Relaxed structures from a DFT study of one Sb atom on free-standing monolayer 1H-WS2 with two neighbouring empty S columns

They can include metastable forms and reference structures, such as a clean host or a free molecule. Learned potentials proposed many of the starting structures, and made any amorphous part.

A slab (S50SbW27, net moment 1 μB), relaxed in r2SCAN+rVV10:
78
Lattice="14.2655 8.2362 0 -14.2655 8.2362 0 0 0 17" pbc="T T F"
S -5.522 4.102 6.632
S 3.95 4.077 6.594
S -3.942 6.833 6.617
S -0.776 6.819 6.629
S 2.386 6.837 6.607
S -7.162 6.853 6.618
S 5.578 6.866 6.601
S 8.812 6.891 6.624
S -8.745 9.581 6.6
S -5.534 9.592 6.593
S -2.34 9.608 6.599
S 0.818 9.608 6.609
S 3.971 9.628 6.614
S 7.181 9.615 6.621
S -7.109 12.352 6.589
S -3.909 12.369 6.594
S -0.696 12.444 6.612
S 2.322 12.446 6.637
S 5.527 12.371 6.634
S -2.313 4.017 6.669
S 0.754 4 6.656
S -10.45 6.887 6.661
S -12.066 9.474 6.67
S 10.466 9.606 6.669
S -2.167 15.205 6.665
W 5.558 5.018 8.148
W -7.13 10.513 8.146
W -3.936 10.524 8.148
W -7.132 5.029 8.184
W -3.933 5.006 8.192
W -0.769 4.987 8.217
W 2.382 4.995 8.168
W -12.072 7.693 8.244
W -8.762 7.776 8.181
W -5.546 7.764 8.164
W -2.359 7.772 8.172
W 0.81 7.767 8.171
W 3.978 7.775 8.162
W 7.178 7.774 8.168
W 10.416 7.782 8.211
W -10.332 10.485 8.16
W -0.754 10.543 8.161
W 2.375 10.549 8.178
W 5.564 10.526 8.179
W 8.774 10.512 8.19
W -5.506 13.27 8.151
W -2.311 13.287 8.161
W 3.917 13.296 8.202
W 0.791 13.443 8.202
W -2.216 2.232 8.267
W 0.688 2.206 8.253
W -0.589 15.87 8.29
S -5.533 4.106 9.744
S 3.974 4.088 9.712
S 2.399 6.842 9.723
S 5.572 6.85 9.713
S -7.149 6.866 9.734
S -3.951 6.859 9.733
S -0.775 6.86 9.743
S 8.772 6.853 9.728
S -8.725 9.612 9.715
S -5.536 9.608 9.708
S -2.351 9.623 9.717
S 0.807 9.608 9.728
S 3.969 9.612 9.73
S 7.165 9.599 9.736
S -7.111 12.348 9.702
S -3.923 12.351 9.71
S -0.727 12.409 9.729
S 5.539 12.357 9.743
S -2.349 4.072 9.783
S 0.817 4.072 9.767
S -10.403 6.88 9.768
S -11.92 9.55 9.763
S 10.394 9.6 9.771
S 2.316 12.422 9.753
S -2.25 15.046 9.786
Sb -0.652 1.104 10.411
